Relaxed structures: amorphous Zr0.7P0.3O2.15 on 4H-SiC

The learned potential PET-MAD made the insulator by melting and quenching. DFT then relaxed each cell, the stacks only partly.

A periodic stack with two interfaces, and hydrogen caps where the channel is cut (C120H24O83P10Si120Zr23), relaxed in r2SCAN:
380
Lattice="9.2284 5.328 0 -9.2284 5.328 0 0 0 45.6926" pbc="T T T"
Si -1.519 2.623 0.049
Si 1.515 2.643 0.046
Si -6.103 5.338 0.027
Si -3.093 5.342 0.04
Si 0.005 0.01 0.075
Si -4.605 7.98 0.057
C 1.543 4.438 0.549
C 3.068 1.779 0.639
C -7.662 4.441 0.57
C -4.599 4.426 0.627
C -1.551 4.427 0.577
C 4.629 4.421 0.611
C 0.024 7.101 0.584
C 3.096 7.099 0.612
C 6.176 7.089 0.634
C -1.528 9.758 0.592
C 0.007 1.769 0.718
C -3.06 7.105 0.655
Si 3.072 1.778 2.53
Si -7.681 4.438 2.507
Si -4.611 4.432 2.518
Si -1.545 4.436 2.506
Si 1.541 4.443 2.485
Si 4.617 4.437 2.5
Si 7.687 4.437 2.502
Si -3.071 7.106 2.53
Si 0.008 7.101 2.493
Si 3.08 7.1 2.494
Si 6.156 7.099 2.51
Si -0.002 1.774 2.561
C -1.538 0.888 3.142
C 1.538 0.888 3.142
C -6.152 3.552 3.142
C -3.076 3.552 3.142
C 0 3.552 3.142
C 3.076 3.552 3.142
C 6.152 3.552 3.142
C -4.614 6.216 3.142
C -1.538 6.216 3.142
C 1.538 6.216 3.142
C 4.614 6.216 3.142
C 0 8.88 3.142
Si -1.538 0.888 5.036
Si 1.538 0.888 5.036
Si -6.152 3.552 5.036
Si -3.076 3.552 5.036
Si 0 3.552 5.036
Si 3.076 3.552 5.036
Si 6.152 3.552 5.036
Si -4.614 6.216 5.036
Si -1.538 6.216 5.036
Si 1.538 6.216 5.036
Si 4.614 6.216 5.036
Si 0 8.88 5.036
C -3.076 1.776 5.666
C 0 1.776 5.666
C 3.076 1.776 5.666
C -7.69 4.44 5.666
C -4.614 4.44 5.666
C -1.538 4.44 5.666
C 1.538 4.44 5.666
C 4.614 4.44 5.666
C 7.69 4.44 5.666
C -3.076 7.104 5.666
C 0 7.104 5.666
C 3.076 7.104 5.666
Si -3.076 1.776 7.554
Si 0 1.776 7.554
Si 3.076 1.776 7.554
Si -7.69 4.44 7.554
Si -4.614 4.44 7.554
Si -1.538 4.44 7.554
Si 1.538 4.44 7.554
Si 4.614 4.44 7.554
Si 7.69 4.44 7.554
Si -3.076 7.104 7.554
Si 0 7.104 7.554
Si 3.076 7.104 7.554
C 0 0 8.178
C -4.614 2.664 8.178
C -1.538 2.664 8.178
C 1.538 2.664 8.178
C 4.614 2.664 8.178
C -6.152 5.328 8.178
C -3.076 5.328 8.178
C 0 5.328 8.178
C 3.076 5.328 8.178
C 6.152 5.328 8.178
C -1.538 7.992 8.178
C 1.538 7.992 8.178
Si 0 0 10.071
Si -4.614 2.664 10.071
Si -1.538 2.664 10.071
Si 1.538 2.664 10.071
Si 4.614 2.664 10.071
Si -6.152 5.328 10.071
Si -3.076 5.328 10.071
Si 0 5.328 10.071
Si 3.076 5.328 10.071
Si 6.152 5.328 10.071
Si -1.538 7.992 10.071
Si 1.538 7.992 10.071
C -3.076 1.776 10.702
C 0 1.776 10.702
C 3.076 1.776 10.702
C -7.69 4.44 10.702
C -4.614 4.44 10.702
C -1.538 4.44 10.702
C 1.538 4.44 10.702
C 4.614 4.44 10.702
C 7.69 4.44 10.702
C -3.076 7.104 10.702
C 0 7.104 10.702
C 3.076 7.104 10.702
H -3.076 1.776 11.772
H 0 1.776 11.772
H 3.076 1.776 11.772
H -7.69 4.44 11.772
H -4.614 4.44 11.772
H -1.538 4.44 11.772
H 1.538 4.44 11.772
H 4.614 4.44 11.772
H 7.69 4.44 11.772
H -3.076 7.104 11.772
H 0 7.104 11.772
H 3.076 7.104 11.772
H -3.076 1.776 15.632
H 0 1.776 15.632
H 3.076 1.776 15.632
H -7.69 4.44 15.632
H -4.614 4.44 15.632
H -1.538 4.44 15.632
H 1.538 4.44 15.632
H 4.614 4.44 15.632
H 7.69 4.44 15.632
H -3.076 7.104 15.632
H 0 7.104 15.632
H 3.076 7.104 15.632
C -3.076 1.776 16.702
C 0 1.776 16.702
C 3.076 1.776 16.702
C -7.69 4.44 16.702
C -4.614 4.44 16.702
C -1.538 4.44 16.702
C 1.538 4.44 16.702
C 4.614 4.44 16.702
C 7.69 4.44 16.702
C -3.076 7.104 16.702
C 0 7.104 16.702
C 3.076 7.104 16.702
Si 0 0 17.333
Si -4.614 2.664 17.333
Si -1.538 2.664 17.333
Si 1.538 2.664 17.333
Si 4.614 2.664 17.333
Si -6.152 5.328 17.333
Si -3.076 5.328 17.333
Si 0 5.328 17.333
Si 3.076 5.328 17.333
Si 6.152 5.328 17.333
Si -1.538 7.992 17.333
Si 1.538 7.992 17.333
C 0 0 19.227
C -4.614 2.664 19.227
C -1.538 2.664 19.227
C 1.538 2.664 19.227
C 4.614 2.664 19.227
C -6.152 5.328 19.227
C -3.076 5.328 19.227
C 0 5.328 19.227
C 3.076 5.328 19.227
C 6.152 5.328 19.227
C -1.538 7.992 19.227
C 1.538 7.992 19.227
Si -3.076 1.776 19.85
Si 0 1.776 19.85
Si 3.076 1.776 19.85
Si -7.69 4.44 19.85
Si -4.614 4.44 19.85
Si -1.538 4.44 19.85
Si 1.538 4.44 19.85
Si 4.614 4.44 19.85
Si 7.69 4.44 19.85
Si -3.076 7.104 19.85
Si 0 7.104 19.85
Si 3.076 7.104 19.85
C -3.076 1.776 21.738
C 0 1.776 21.738
C 3.076 1.776 21.738
C -7.69 4.44 21.738
C -4.614 4.44 21.738
C -1.538 4.44 21.738
C 1.538 4.44 21.738
C 4.614 4.44 21.738
C 7.69 4.44 21.738
C -3.076 7.104 21.738
C 0 7.104 21.738
C 3.076 7.104 21.738
Si -1.538 0.888 22.369
Si 1.538 0.888 22.369
Si -6.152 3.552 22.369
Si -3.076 3.552 22.369
Si 0 3.552 22.369
Si 3.076 3.552 22.369
Si 6.152 3.552 22.369
Si -4.614 6.216 22.369
Si -1.538 6.216 22.369
Si 1.538 6.216 22.369
Si 4.614 6.216 22.369
Si 0 8.88 22.369
C -1.538 0.888 24.262
C 1.538 0.888 24.262
C -6.152 3.552 24.262
C -3.076 3.552 24.262
C 0 3.552 24.262
C 3.076 3.552 24.262
C 6.152 3.552 24.262
C -4.614 6.216 24.262
C -1.538 6.216 24.262
C 1.538 6.216 24.262
C 4.614 6.216 24.262
C 0 8.88 24.262
Si -0.001 1.768 24.896
Si 3.074 1.775 24.887
Si -7.694 4.446 24.906
Si -4.612 4.445 24.891
Si -1.536 4.445 24.901
Si 1.534 4.442 24.915
Si 4.611 4.44 24.882
Si -3.081 7.102 24.902
Si -0.001 7.101 24.889
Si 3.078 7.106 24.883
Si 6.151 7.101 24.895
Si -1.539 9.764 24.909
C 4.597 4.444 26.745
C -0.009 1.762 26.787
C 3.061 1.779 26.764
C 1.524 4.45 26.833
C -7.706 4.461 26.824
C -4.614 4.457 26.772
C -1.533 4.457 26.808
C -3.097 7.105 26.812
C -0.005 7.11 26.772
C 3.076 7.123 26.753
C 6.15 7.102 26.782
C -1.547 9.756 26.819
Si -4.615 2.677 27.383
Si -1.539 2.655 27.379
Si 1.526 2.652 27.417
Si 4.571 2.688 27.371
Si -6.148 5.343 27.416
Si -3.083 5.322 27.428
Si 6.123 5.321 27.413
Si 9.194 5.331 27.446
Si 0.002 5.364 27.446
Si 3.084 5.357 27.409
Si -1.543 7.971 27.429
Si 1.544 7.995 27.362
O 1.544 2.531 29.035
O -1.46 2.721 29.011
O 4.509 2.713 29.041
O -4.6 2.81 28.999
O 6.027 5.269 29.022
O 3.181 5.453 29.01
O 1.495 7.936 28.995
O -3.04 5.294 29.127
O -6.059 5.381 29.057
O 9.066 5.352 29.118
O -0.077 5.495 29.149
O -1.556 7.793 29.071
Zr -1.391 4.182 30.261
Zr -3.199 7.388 30.326
Zr -4.848 4.206 30.375
Zr 4.589 5.026 30.402
Zr 0.48 7.223 30.449
Zr 2.692 1.915 30.535
P -0.147 10.539 30.673
O -0.25 9.052 31.033
O 3.003 3.843 31.13
O -7.963 5.662 31.12
O -4.782 6.235 31.104
O -1.229 0.745 31.33
O 5.775 3.629 31.32
O -2.99 3.635 31.436
O 2.982 8.597 31.369
O -1.621 6.544 31.618
O -0.11 3.818 31.667
O 4.967 6.515 31.724
O 1.61 6.299 31.852
Zr -2.589 1.903 32.634
O 2.005 2.133 32.581
Zr 1.592 4.206 32.638
Zr 3.248 7.447 32.976
P -1.861 6.567 33.194
Zr -7.35 5.575 33.406
O -3.204 5.884 33.494
O 3.478 5.229 33.574
O 0.226 9.958 33.606
O -5.779 4.322 33.669
O -0.631 5.883 33.762
O -1.99 7.968 33.814
O 5.083 7.692 33.91
O 7.469 6.309 34.286
O 3.836 2.907 34.547
O -1.871 3.543 34.525
O 1.101 3.986 34.615
O 1.993 7.416 34.585
Zr -3.926 4.259 34.757
P 4.067 4.46 34.774
O 5.579 4.548 34.945
Zr -1.255 9.725 34.956
O -7.394 6.297 35.322
Zr -0.57 4.91 35.613
Zr -3.573 7.538 35.778
O 3.262 4.734 36.043
P 1.442 7.676 35.995
O 0.56 8.975 35.967
Zr -1.765 2.053 36.123
Zr 2.181 2.839 36.134
O -2.613 5.68 36.052
O -5.09 5.061 36.193
O 0.582 6.464 36.385
O -3.404 3.104 36.582
O -0.195 3.193 36.642
O -2.119 8.514 36.563
O 8.099 5.538 36.687
O 2.517 8.129 36.973
Zr -7.163 4.986 37.113
O -5.022 7.698 37.072
O 1.904 1.696 37.769
Zr -3.838 4.656 37.887
O -1.78 5.168 38.532
O -5.726 5.11 38.594
Zr -1.505 9.744 38.564
O 0.687 10.024 38.648
O 6.854 6.589 38.731
Zr -5.74 7.161 39.126
O -1.333 7.656 39.068
O 5.737 4.057 39.211
O -3.629 6.513 39.191
O -3.865 3.203 39.312
O 3.27 3.946 39.335
O 4.454 6.2 39.346
P -2.079 6.388 39.411
P 5.756 7.114 39.669
P 4.496 4.678 39.839
O 2.129 1.452 40.423
O 8.126 4.874 40.428
Zr -8.441 5.351 40.608
O -1.838 6.035 40.904
O 5.959 6.994 41.173
O 4.521 4.7 41.361
O 1.681 9.398 41.918
O -0.002 1.597 42.02
O -4.544 6.325 41.962
O 0.491 7.23 41.996
O 3 7.271 42.013
P 1.76 7.976 42.454
Zr -1.172 6.464 42.742
Zr 4.715 6.234 42.787
P -4.616 6.28 43.411
P 0.004 1.704 43.484
O -0.22 5.309 44.016
O 3.266 5.379 44.02
O 6.088 5.391 44.031
O -3.27 5.567 44.025
O -1.569 7.895 44.036
O 4.756 7.901 44.049
O 1.64 8.066 44.022
O 0.016 0.262 44.115
O 1.269 2.44 44.076
O -1.241 2.462 44.074
O -5.816 5.493 44.059
O -4.629 7.699 44.094
Si -0.01 5.319 45.638
Si 3.115 5.328 45.61
Si 6.155 5.324 45.636
Si 4.652 7.966 45.644
Si -1.528 7.986 45.668
Si 1.584 7.977 45.667

A periodic stack with two interfaces, and hydrogen caps where the channel is cut (C120H24O83P10Si120Zr23), relaxed in r2SCAN:
380
Lattice="9.2284 5.328 0 -9.2284 5.328 0 0 0 46.5203" pbc="T T T"
Si 1.54 2.619 0.043
Si -1.547 2.702 -0.002
Si -6.135 5.34 0.03
Si 6.229 5.367 0.011
Si 4.607 2.717 0.066
Si -1.545 7.981 0.052
C -0.024 1.734 0.563
C -3.068 1.806 0.643
C -4.6 4.414 0.58
C 1.54 4.411 0.641
C -1.539 4.473 0.612
C 4.635 4.492 0.6
C -3.089 7.113 0.645
C 0.026 7.094 0.596
C 3.08 7.081 0.595
C 1.566 9.747 0.598
C -6.142 7.106 0.678
C -1.521 9.745 0.656
Si -3.076 1.784 2.517
Si -0.009 1.762 2.491
Si 3.077 1.776 2.535
Si -4.608 4.43 2.497
Si -1.541 4.447 2.51
Si 1.54 4.436 2.518
Si 4.617 4.454 2.505
Si -3.079 7.104 2.526
Si 0.009 7.101 2.505
Si 3.077 7.1 2.503
Si -1.534 9.765 2.522
Si 1.542 9.761 2.502
C -1.538 0.888 3.142
C 1.538 0.888 3.142
C -6.152 3.552 3.142
C -3.076 3.552 3.142
C 0 3.552 3.142
C 3.076 3.552 3.142
C 6.152 3.552 3.142
C -4.614 6.216 3.142
C -1.538 6.216 3.142
C 1.538 6.216 3.142
C 4.614 6.216 3.142
C 0 8.88 3.142
Si -1.538 0.888 5.036
Si 1.538 0.888 5.036
Si -6.152 3.552 5.036
Si -3.076 3.552 5.036
Si 0 3.552 5.036
Si 3.076 3.552 5.036
Si 6.152 3.552 5.036
Si -4.614 6.216 5.036
Si -1.538 6.216 5.036
Si 1.538 6.216 5.036
Si 4.614 6.216 5.036
Si 0 8.88 5.036
C -3.076 1.776 5.666
C 0 1.776 5.666
C 3.076 1.776 5.666
C -7.69 4.44 5.666
C -4.614 4.44 5.666
C -1.538 4.44 5.666
C 1.538 4.44 5.666
C 4.614 4.44 5.666
C 7.69 4.44 5.666
C -3.076 7.104 5.666
C 0 7.104 5.666
C 3.076 7.104 5.666
Si -3.076 1.776 7.554
Si 0 1.776 7.554
Si 3.076 1.776 7.554
Si -7.69 4.44 7.554
Si -4.614 4.44 7.554
Si -1.538 4.44 7.554
Si 1.538 4.44 7.554
Si 4.614 4.44 7.554
Si 7.69 4.44 7.554
Si -3.076 7.104 7.554
Si 0 7.104 7.554
Si 3.076 7.104 7.554
C 0 0 8.178
C -4.614 2.664 8.178
C -1.538 2.664 8.178
C 1.538 2.664 8.178
C 4.614 2.664 8.178
C -6.152 5.328 8.178
C -3.076 5.328 8.178
C 0 5.328 8.178
C 3.076 5.328 8.178
C 6.152 5.328 8.178
C -1.538 7.992 8.178
C 1.538 7.992 8.178
Si 0 0 10.071
Si -4.614 2.664 10.071
Si -1.538 2.664 10.071
Si 1.538 2.664 10.071
Si 4.614 2.664 10.071
Si -6.152 5.328 10.071
Si -3.076 5.328 10.071
Si 0 5.328 10.071
Si 3.076 5.328 10.071
Si 6.152 5.328 10.071
Si -1.538 7.992 10.071
Si 1.538 7.992 10.071
C -3.076 1.776 10.702
C 0 1.776 10.702
C 3.076 1.776 10.702
C -7.69 4.44 10.702
C -4.614 4.44 10.702
C -1.538 4.44 10.702
C 1.538 4.44 10.702
C 4.614 4.44 10.702
C 7.69 4.44 10.702
C -3.076 7.104 10.702
C 0 7.104 10.702
C 3.076 7.104 10.702
H -3.076 1.776 11.772
H 0 1.776 11.772
H 3.076 1.776 11.772
H -7.69 4.44 11.772
H -4.614 4.44 11.772
H -1.538 4.44 11.772
H 1.538 4.44 11.772
H 4.614 4.44 11.772
H 7.69 4.44 11.772
H -3.076 7.104 11.772
H 0 7.104 11.772
H 3.076 7.104 11.772
H -3.076 1.776 15.632
H 0 1.776 15.632
H 3.076 1.776 15.632
H -7.69 4.44 15.632
H -4.614 4.44 15.632
H -1.538 4.44 15.632
H 1.538 4.44 15.632
H 4.614 4.44 15.632
H 7.69 4.44 15.632
H -3.076 7.104 15.632
H 0 7.104 15.632
H 3.076 7.104 15.632
C -3.076 1.776 16.702
C 0 1.776 16.702
C 3.076 1.776 16.702
C -7.69 4.44 16.702
C -4.614 4.44 16.702
C -1.538 4.44 16.702
C 1.538 4.44 16.702
C 4.614 4.44 16.702
C 7.69 4.44 16.702
C -3.076 7.104 16.702
C 0 7.104 16.702
C 3.076 7.104 16.702
Si 0 0 17.333
Si -4.614 2.664 17.333
Si -1.538 2.664 17.333
Si 1.538 2.664 17.333
Si 4.614 2.664 17.333
Si -6.152 5.328 17.333
Si -3.076 5.328 17.333
Si 0 5.328 17.333
Si 3.076 5.328 17.333
Si 6.152 5.328 17.333
Si -1.538 7.992 17.333
Si 1.538 7.992 17.333
C 0 0 19.227
C -4.614 2.664 19.227
C -1.538 2.664 19.227
C 1.538 2.664 19.227
C 4.614 2.664 19.227
C -6.152 5.328 19.227
C -3.076 5.328 19.227
C 0 5.328 19.227
C 3.076 5.328 19.227
C 6.152 5.328 19.227
C -1.538 7.992 19.227
C 1.538 7.992 19.227
Si -3.076 1.776 19.85
Si 0 1.776 19.85
Si 3.076 1.776 19.85
Si -7.69 4.44 19.85
Si -4.614 4.44 19.85
Si -1.538 4.44 19.85
Si 1.538 4.44 19.85
Si 4.614 4.44 19.85
Si 7.69 4.44 19.85
Si -3.076 7.104 19.85
Si 0 7.104 19.85
Si 3.076 7.104 19.85
C -3.076 1.776 21.738
C 0 1.776 21.738
C 3.076 1.776 21.738
C -7.69 4.44 21.738
C -4.614 4.44 21.738
C -1.538 4.44 21.738
C 1.538 4.44 21.738
C 4.614 4.44 21.738
C 7.69 4.44 21.738
C -3.076 7.104 21.738
C 0 7.104 21.738
C 3.076 7.104 21.738
Si -1.538 0.888 22.369
Si 1.538 0.888 22.369
Si -6.152 3.552 22.369
Si -3.076 3.552 22.369
Si 0 3.552 22.369
Si 3.076 3.552 22.369
Si 6.152 3.552 22.369
Si -4.614 6.216 22.369
Si -1.538 6.216 22.369
Si 1.538 6.216 22.369
Si 4.614 6.216 22.369
Si 0 8.88 22.369
C -1.538 0.888 24.262
C 1.538 0.888 24.262
C -6.152 3.552 24.262
C -3.076 3.552 24.262
C 0 3.552 24.262
C 3.076 3.552 24.262
C 6.152 3.552 24.262
C -4.614 6.216 24.262
C -1.538 6.216 24.262
C 1.538 6.216 24.262
C 4.614 6.216 24.262
C 0 8.88 24.262
Si 3.074 1.775 24.843
Si -0.004 1.77 24.899
Si -4.612 4.437 24.905
Si -1.54 4.442 24.896
Si 1.537 4.446 24.911
Si 4.617 4.437 24.897
Si 7.688 4.44 24.884
Si -3.083 7.1 24.883
Si -0.001 7.111 24.9
Si 3.077 7.104 24.913
Si 6.152 7.103 24.895
Si 1.533 9.764 24.905
C 3.059 1.775 26.69
C 7.674 4.44 26.748
C -3.075 1.778 26.775
C -0.005 1.763 26.807
C -4.618 4.442 26.833
C -1.542 4.448 26.778
C 4.616 4.428 26.792
C 1.533 4.453 26.84
C -3.112 7.094 26.771
C -0.016 7.13 26.785
C 3.074 7.109 26.811
C 1.528 9.765 26.815
Si 4.575 2.648 27.343
Si 1.534 2.655 27.33
Si -6.173 5.344 27.334
Si -1.534 2.668 27.405
Si -3.068 5.34 27.433
Si 6.162 5.328 27.398
Si -0.023 5.363 27.414
Si -1.59 8.008 27.373
Si 4.622 7.978 27.435
Si 3.101 5.337 27.466
Si 1.531 7.987 27.462
Si -0.036 10.625 27.453
O 1.763 2.492 28.995
O -1.544 2.723 29.039
O 6.197 5.349 29.041
O -0.125 5.52 29.041
O -6.189 5.624 29.009
O -4.938 7.799 29.029
O -1.793 8 28.991
O -4.461 2.632 29.087
O -2.975 5.356 29.096
O 3.286 5.368 29.065
O 1.535 7.974 29.093
O -0.178 10.501 29.055
P 3.004 1.754 29.582
Zr -2.854 3.492 30.275
Zr -1.336 6.389 30.316
Zr 7.691 4.601 30.452
Zr 4.627 6.099 30.451
Zr 1.444 7.628 31.046
O 2.929 1.719 31.053
O -0.765 8.173 31.21
O -3.416 2.128 31.459
O 5.755 4.742 31.541
O 3.091 6.756 31.516
O -1.914 4.832 31.558
O -0.907 0.623 31.714
O 0.374 5.982 31.7
O 1.614 9.319 32.114
O 0.688 2.858 32.666
O 3.957 3.321 32.934
Zr -0.202 4.56 33.023
Zr 2.571 2.092 33.13
O -5.903 5.448 33.18
P -7.183 4.648 33.426
Zr -0.894 1.332 33.529
Zr 5.277 4.669 33.605
O -8.216 5.747 33.824
O -1.692 3.361 33.863
O 7.052 5.372 34.14
O 4.025 6.034 34.177
O 2.142 8.936 34.519
O 1.3 4.493 34.61
O -4.338 3.405 34.955
O -0.773 5.593 35.053
O 3.204 1.954 35.19
O 5.312 3.381 35.334
Zr -2.8 4.387 35.269
Zr 3.368 7.439 35.288
O -3.718 6.22 35.444
P 0.661 5.388 35.683
P -4.62 7.427 35.72
O -0.658 1.727 35.781
O 1.427 6.682 35.859
O 0.534 4.728 37.08
O 4.114 7.085 37.082
P -0.617 1.286 37.198
O -2.653 4.008 37.3
O -4.806 7.425 37.343
O 8.683 5.102 37.431
O -2.102 1.644 37.888
O 0.366 2.052 38.058
O 3.805 4.424 38.092
O 6.191 3.616 38.2
P 4.718 3.231 38.401
P -2.482 3.064 38.471
Zr 4.176 6.367 38.853
Zr 0.557 3.976 38.996
Zr -1.165 9.216 38.981
O -3.758 2.824 39.306
O -1.419 3.576 39.427
O 0.533 8.301 39.588
O 4.442 2.631 39.787
O -5.723 5.151 39.764
O 2.578 6.987 39.821
O 1.884 3.109 40.012
O 8.128 5.512 40.095
O 0.433 5.828 40.061
O 5.13 5.285 40.244
P 1.153 7.135 40.408
O -1.92 7.962 40.417
Zr -6.456 6.7 40.725
O -2.97 5.765 40.924
Zr -4.447 4.22 41.032
O 0.932 0.75 41.424
P -0.536 0.366 41.527
P -2.437 7.059 41.507
Zr 4.453 4.271 41.754
O 1.212 7.488 41.92
O 3.899 8.077 41.999
O 2.667 5.235 42.209
O -5.392 5.585 42.176
O -0.696 9.657 42.198
O -1.38 1.376 42.262
O -3.518 7.84 42.315
O 3.117 2.676 42.516
O 0.023 3.927 42.524
O -2.946 3.653 42.621
O -1.355 6.688 42.563
O 4.955 5.764 42.944
Zr 3.102 6.914 43.335
Zr 1.699 3.901 43.52
Zr -1.478 4.707 43.483
Zr -2.897 1.752 43.611
Zr -4.801 6.516 43.844
Zr -0.096 8.556 43.757
O 2.85 5.292 44.839
O -3.141 5.525 44.824
O 4.582 7.736 44.809
O 1.623 7.868 44.764
O 1.547 2.57 44.945
O -1.671 2.926 44.87
O 0.047 5.192 44.858
O -6.023 5.453 44.925
O -1.497 7.937 44.935
O 0.08 10.201 44.854
O 4.539 2.796 44.96
O 6.535 5.604 44.962
Si 0.025 5.304 46.514
Si 3.052 5.301 46.49
Si -3.088 5.361 46.504
Si 4.615 7.947 46.473
Si 1.576 7.968 46.485
Si 0.009 10.575 46.462
